Relaxed crystal structures

TiVF7 (Imma), relaxed in r2SCAN+U:
{"group": "Imma", "cell": {"a": 10.855, "b": 7.354, "c": 6.612}, "sites": [["V", "4a", 0, 0, 0], ["Ti", "4c", 0.25, 0.25, 0.25], ["F", "4e", 0, 0.25, 0.9071], ["F", "8i", 0.208, 0.25, 0.5115], ["F", "16j", 0.1265, 0.067, 0.1939]]}

TiF3 (I41/a), relaxed in r2SCAN+U:
{"group": "I4_1/a", "origin": 2, "cell": {"a": 7.564, "c": 10.551}, "sites": [["Ti", "8c", 0, 0, 0], ["F", "8e", 0, 0.25, 0.3087], ["F", "16f", 0.1796, 0.0649, 0.1207]]}

MnTiF7 (Imma), relaxed in r2SCAN+U:
{"group": "Imma", "cell": {"a": 10.949, "b": 7.049, "c": 6.732}, "sites": [["Mn", "4a", 0, 0, 0], ["Ti", "4c", 0.25, 0.25, 0.25], ["F", "4e", 0, 0.25, 0.9101], ["F", "8i", 0.212, 0.25, 0.5089], ["F", "16j", 0.1259, 0.0618, 0.1981]]}

MnTiF7 (C2/c), relaxed in r2SCAN+U:
{"group": "C2/c", "cell": {"a": 12.844, "b": 6.606, "c": 7.259, "beta": 122.29}, "sites": [["Mn", "4a", 0, 0, 0], ["Ti", "4d", 0.25, 0.25, 0.5], ["F", "4e", 0, 0.9106, 0.25], ["F", "8f", 0.1325, 0.2054, 0.2006], ["F", "8f", 0.8815, 0.1922, 0.9421], ["F", "8f", 0.2117, 0.5133, 0.4681]]}

TiMoF6 (P21/c), relaxed in r2SCAN+U:
{"group": "P2_1/c", "cell": {"a": 7.625, "b": 5.199, "c": 5.585, "beta": 97.37}, "sites": [["Mo", "2a", 0, 0, 0], ["Ti", "2b", 0.5, 0, 0], ["F", "4e", 0.0738, 0.1706, 0.3314], ["F", "4e", 0.7463, 0.1314, 0.0145], ["F", "4e", 0.4433, 0.2964, 0.2103]]}

TiMoF6 (P21/c), relaxed in r2SCAN:
{"group": "P2_1/c", "cell": {"a": 7.609, "b": 5.214, "c": 5.585, "beta": 96.57}, "sites": [["Mo", "2a", 0, 0, 0], ["Ti", "2b", 0.5, 0, 0], ["F", "4e", 0.0689, 0.1758, 0.325], ["F", "4e", 0.747, 0.1279, 0.0175], ["F", "4e", 0.4456, 0.2918, 0.2159]]}

TiRuF8 (P21/c), relaxed in r2SCAN+U:
{"group": "P2_1/c", "cell": {"a": 9.557, "b": 5.02, "c": 5.451, "beta": 87.78}, "sites": [["Ru", "2a", 0, 0, 0], ["Ti", "2d", 0.5, 0, 0.5], ["F", "4e", 0.0515, 0.1694, 0.3157], ["F", "4e", 0.1782, 0.8716, 0.9502], ["F", "4e", 0.5548, 0.2108, 0.779], ["F", "4e", 0.6707, 0.8615, 0.4698]]}

Na3TiF6 (P21/c), relaxed in r2SCAN+U:
{"group": "P2_1/n", "cell": {"a": 5.531, "b": 5.708, "c": 7.996, "beta": 91.31}, "sites": [["Ti", "2a", 0, 0, 0], ["Na", "2d", 0, 0, 0.5], ["Na", "4e", 0.5149, 0.9399, 0.241], ["F", "4e", 0.1251, 0.0637, 0.2332], ["F", "4e", 0.7039, 0.176, 0.0556], ["F", "4e", 0.1688, 0.2797, 0.9237]]}
